Relaxed structures from a DFT study of the reaction H* + H* → H2(g) (recombinative desorption) with one atom from each of two neighbouring top atoms that aren't dimerised (GeH-H and GeH-H) on H-covered Si(001)-2×1, with its top layer of Ge

They can include metastable forms and reference structures, such as a clean host or a free molecule. Learned potentials proposed many of the starting structures, and made any amorphous part.

A slab (Ge16H48Si96), relaxed in r2SCAN+rVV10 with the first 64 atoms held:
160
Lattice="15.3748 0 0 0 15.3748 0 0 0 27.5" pbc="T T F"
H 1.922 0.789 6
H 5.766 0.789 6
H 9.609 0.789 6
H 13.453 0.789 6
H 1.922 3.055 6
H 5.766 3.055 6
H 9.609 3.055 6
H 13.453 3.055 6
H 1.922 4.633 6
H 5.766 4.633 6
H 9.609 4.633 6
H 13.453 4.633 6
H 1.922 6.899 6
H 5.766 6.899 6
H 9.609 6.899 6
H 13.453 6.899 6
H 1.922 8.476 6
H 5.766 8.476 6
H 9.609 8.476 6
H 13.453 8.476 6
H 1.922 10.742 6
H 5.766 10.742 6
H 9.609 10.742 6
H 13.453 10.742 6
H 1.922 12.32 6
H 5.766 12.32 6
H 9.609 12.32 6
H 13.453 12.32 6
H 1.922 14.586 6
H 5.766 14.586 6
H 9.609 14.586 6
H 13.453 14.586 6
Si 1.922 1.922 6.968
Si 5.766 1.922 6.968
Si 9.609 1.922 6.968
Si 13.453 1.922 6.968
Si 1.922 5.766 6.968
Si 5.766 5.766 6.968
Si 9.609 5.766 6.968
Si 13.453 5.766 6.968
Si 1.922 9.609 6.968
Si 5.766 9.609 6.968
Si 9.609 9.609 6.968
Si 13.453 9.609 6.968
Si 1.922 13.453 6.968
Si 5.766 13.453 6.968
Si 9.609 13.453 6.968
Si 13.453 13.453 6.968
Si 0 1.922 8.327
Si 3.844 1.922 8.327
Si 7.687 1.922 8.327
Si 11.531 1.922 8.327
Si 0 5.766 8.327
Si 3.844 5.766 8.327
Si 7.687 5.766 8.327
Si 11.531 5.766 8.327
Si 0 9.609 8.327
Si 3.844 9.609 8.327
Si 7.687 9.609 8.327
Si 11.531 9.609 8.327
Si 0 13.453 8.327
Si 3.844 13.453 8.327
Si 7.687 13.453 8.327
Si 11.531 13.453 8.327
Si 3.873 0 9.684
Si 7.658 0 9.684
Si 11.56 0 9.684
Si 15.346 0 9.684
Si 3.873 3.844 9.684
Si 7.658 3.844 9.684
Si 11.56 3.844 9.684
Si 15.345 3.844 9.684
Si 3.873 7.687 9.684
Si 7.658 7.687 9.684
Si 11.56 7.687 9.684
Si 15.346 7.687 9.684
Si 3.873 11.531 9.684
Si 7.658 11.531 9.684
Si 11.56 11.531 9.684
Si 15.345 11.531 9.684
Si 1.922 0 10.966
Si 9.609 0 10.966
Si 1.922 3.844 10.966
Si 9.609 3.844 10.966
Si 1.922 7.687 10.966
Si 9.609 7.687 10.966
Si 1.922 11.531 10.966
Si 9.609 11.531 10.966
Si 5.766 0 11.118
Si 13.453 0 11.117
Si 5.766 3.844 11.117
Si 13.453 3.844 11.118
Si 5.766 7.687 11.118
Si 13.453 7.687 11.118
Si 5.766 11.531 11.118
Si 13.453 11.531 11.117
Si 1.922 1.922 12.285
Si 9.609 1.922 12.285
Si 1.922 5.765 12.285
Si 9.609 5.766 12.285
Si 1.922 9.609 12.285
Si 9.609 9.609 12.286
Si 1.922 13.453 12.285
Si 9.609 13.453 12.285
Si 5.766 1.922 12.517
Si 13.453 1.922 12.517
Si 5.766 5.765 12.517
Si 13.453 5.766 12.517
Si 5.766 9.609 12.517
Si 13.453 9.609 12.517
Si 5.766 13.453 12.517
Si 13.453 13.453 12.517
Si 0.098 1.922 13.76
Si 3.746 1.922 13.76
Si 7.785 1.922 13.761
Si 11.433 1.922 13.761
Si 0.098 5.765 13.761
Si 3.745 5.765 13.761
Si 7.786 5.766 13.76
Si 11.433 5.766 13.76
Si 0.098 9.609 13.76
Si 3.745 9.609 13.76
Si 7.785 9.609 13.761
Si 11.433 9.609 13.761
Si 0.098 13.453 13.761
Si 3.746 13.453 13.761
Si 7.786 13.453 13.76
Si 11.433 13.453 13.761
Ge 0.677 0 15.036
Ge 3.167 0 15.036
Ge 8.364 0 15.036
Ge 10.854 0 15.036
Ge 0.676 3.844 15.036
Ge 3.167 3.843 15.036
Ge 8.365 3.844 15.036
Ge 10.855 3.844 15.036
Ge 0.677 7.687 15.036
Ge 3.167 7.687 15.036
Ge 8.364 7.687 15.036
Ge 10.854 7.687 15.037
Ge 0.677 11.531 15.036
Ge 3.167 11.531 15.036
Ge 8.364 11.531 15.036
Ge 10.854 11.531 15.037
H 0.11 0 16.463
H 3.733 0.001 16.464
H 7.799 0 16.463
H 11.42 0 16.463
H 0.11 3.843 16.463
H 3.733 3.844 16.463
H 7.799 3.844 16.464
H 11.421 3.844 16.463
H 0.111 7.687 16.463
H 3.733 7.688 16.463
H 7.798 7.686 16.463
H 11.421 7.687 16.464
H 0.11 11.53 16.463
H 3.733 11.531 16.464
H 7.799 11.531 16.464
H 11.421 11.531 16.463
